Relaxed structures: P4/nmm CaHCl(001) on F-43m GaAs(100)

2 cells of CaHCl(001) on 2 of GaAs(100), with [1-10] along [001]; the film is strained by +4.9% and +4.9% in the plane and −5.6% along its normal. The learned potential PET-MAD placed the film on the substrate, for up to three pairs of terminations. DFT then relaxed up to 6 Å on each side of the interface, with the rest of the substrate held and the rest of the film rigid, and the same atoms of each slab alone.

The interface (16 As, 12 Ca, 12 Cl, 16 Ga and 12 H atoms), relaxed in r2SCAN+rVV10:
68
Lattice="3.9949 3.9949 0 -3.9949 3.9949 0 0 0 53.76" pbc="T T F"
Ga -3.994 3.994 6.975
As -0.006 2.286 7.07
As -0.003 5.702 7.07
Ga 1.994 1.995 8.578
Ga 1.993 5.991 8.577
As -2 3.992 10.025
As 1.999 3.991 10.024
Ga 0 0 11.433
Ga 0 3.995 11.433
As 0 1.998 12.845
As 0 5.992 12.845
Ga -1.998 1.998 14.257
Ga 1.998 1.998 14.257
As -1.998 3.995 15.67
As 1.997 3.995 15.67
Ga 0 0 17.082
Ga 0 3.995 17.082
As 0 1.998 18.495
As 0 5.992 18.495
Ga -1.998 1.998 19.907
Ga 1.998 1.998 19.907
As -1.998 3.995 21.32
As 1.997 3.995 21.32
Ga 0 0 22.739
Ga 0 3.995 22.722
As 0 2.011 24.139
As 0 5.979 24.139
Ga -1.997 1.998 25.567
Ga 1.998 1.998 25.567
As -2.286 3.996 27.04
As 2.287 3.996 27.039
Ga 0 3.995 27.358
Cl 0.001 2.132 29.399
Cl 0.001 5.861 29.399
Ca -1.997 3.997 30.401
Ca 2 3.997 30.401
H 0.001 0.002 31.605
H -1.996 2 31.651
H 1.999 2 31.651
H 0.001 3.997 31.693
Ca 0.002 2.01 32.902
Ca 0.002 5.984 32.902
Cl -1.996 3.997 33.907
Cl 1.999 3.997 33.907
Cl 0.002 2.001 35.83
Cl 0.002 5.996 35.83
Ca -1.995 3.999 36.829
Ca 2 3.999 36.829
H -1.998 2.004 38.081
H 1.997 2.004 38.081
H -3.991 3.995 38.081
H 0.004 3.995 38.081
Ca 0.001 1.999 39.335
Ca 0.001 5.994 39.335
Cl -1.996 3.997 40.337
Cl 1.999 3.997 40.337
Cl 0.002 2.001 42.259
Cl 0.002 5.996 42.259
Ca -2.008 4 43.262
Ca 1.987 4 43.262
H -2.004 2.006 44.504
H 1.991 2.006 44.504
H -0.007 3.999 44.505
H 3.989 3.999 44.505
Ca -0.005 2.004 45.739
Ca -0.005 5.999 45.739
Cl -2.005 4.008 46.83
Cl 1.99 4.008 46.83

The strained slab of P4/nmm CaHCl(001) alone (12 Ca, 12 Cl and 12 H atoms), relaxed in r2SCAN+rVV10:
36
Lattice="3.9949 3.9949 0 -3.9949 3.9949 0 0 0 30.72" pbc="T T F"
Cl -0.003 1.996 6.617
Cl 0.007 6.006 6.616
Ca -1.999 3.994 7.7
Ca 2.009 4.001 7.704
H 0.002 0.004 8.945
H -1.994 1.998 8.943
H 0.002 3.999 8.938
H -1.993 5.993 8.939
Ca 0.007 2.003 10.177
Ca 0.005 5.99 10.18
Cl -1.995 3.994 11.182
Cl 2 3.994 11.182
Cl 0.004 1.998 13.104
Cl 0.004 5.993 13.104
Ca -1.994 3.995 14.104
Ca 2.001 3.995 14.104
H -1.996 2 15.356
H 1.999 2 15.356
H -3.989 3.992 15.356
H 0.006 3.992 15.356
Ca 0.003 1.996 16.61
Ca 0.003 5.991 16.61
Cl -1.995 3.994 17.611
Cl 2 3.994 17.611
Cl 0.004 1.998 19.534
Cl 0.004 5.993 19.534
Ca -2.006 3.996 20.537
Ca 1.989 3.996 20.537
H -2.002 2.002 21.778
H 1.992 2.002 21.778
H -0.005 3.996 21.78
H 3.99 3.996 21.78
Ca -0.004 2.001 23.014
Ca -0.004 5.995 23.014
Cl -2.003 4.005 24.104
Cl 1.992 4.005 24.104

The interface (16 As, 12 Ca, 12 Cl, 16 Ga and 12 H atoms), relaxed in r2SCAN+rVV10:
68
Lattice="3.9949 3.9949 0 -3.9949 3.9949 0 0 0 56" pbc="T T F"
As 0.002 5.972 6.543
Ga -1.498 5.989 8.329
Ga 1.494 5.989 8.335
As -1.999 3.994 9.655
As 1.998 3.991 9.656
Ga 0 0.022 11.088
Ga -0.001 3.974 11.087
As 0 1.998 12.503
As 0 5.992 12.503
Ga -1.998 1.998 13.915
Ga 1.998 1.998 13.915
As -1.998 3.995 15.328
As 1.997 3.995 15.328
Ga 0 0 16.74
Ga 0 3.995 16.74
As 0 1.998 18.152
As 0 5.992 18.152
Ga -1.998 1.998 19.565
Ga 1.998 1.998 19.565
As -1.998 3.995 20.977
As 1.997 3.995 20.977
Ga 0 0 22.39
Ga 0 3.995 22.39
As 0.027 1.997 23.811
As -0.032 5.992 23.79
Ga 1.979 5.988 25.149
Ga -1.978 5.988 25.28
As -2.075 3.923 26.643
As 1.918 4.058 26.643
Ga -0.088 0.456 27.989
Ga -0.087 3.525 27.991
As 0.682 1.989 29.577
Cl -2.179 3.915 31.982
Cl 1.819 4.05 31.984
Ca -0.216 1.984 33
Ca -0.187 5.979 33.092
H 1.791 1.984 34.271
H -0.203 3.979 34.29
H 3.792 3.983 34.29
H 1.794 5.979 34.309
Ca -2.203 3.982 35.531
Ca 1.792 3.98 35.531
Cl -0.208 1.983 36.544
Cl -0.208 5.978 36.544
Cl -2.205 3.982 38.466
Cl 1.79 3.982 38.466
Ca -0.207 1.985 39.466
Ca -0.207 5.98 39.466
H 1.792 1.982 40.717
H -0.21 3.985 40.717
H 3.785 3.985 40.717
H 1.792 5.977 40.717
Ca -2.205 3.98 41.971
Ca 1.79 3.98 41.971
Cl -0.208 1.983 42.973
Cl -0.208 5.978 42.973
Cl -2.205 3.982 44.895
Cl 1.79 3.982 44.895
Ca -0.22 1.986 45.898
Ca -0.22 5.981 45.898
H 1.782 1.985 47.141
H -0.216 3.987 47.14
H 3.779 3.987 47.14
H 1.782 5.98 47.141
Ca -2.212 3.985 48.376
Ca 1.783 3.985 48.376
Cl -0.216 1.995 49.466
Cl -0.217 5.99 49.466
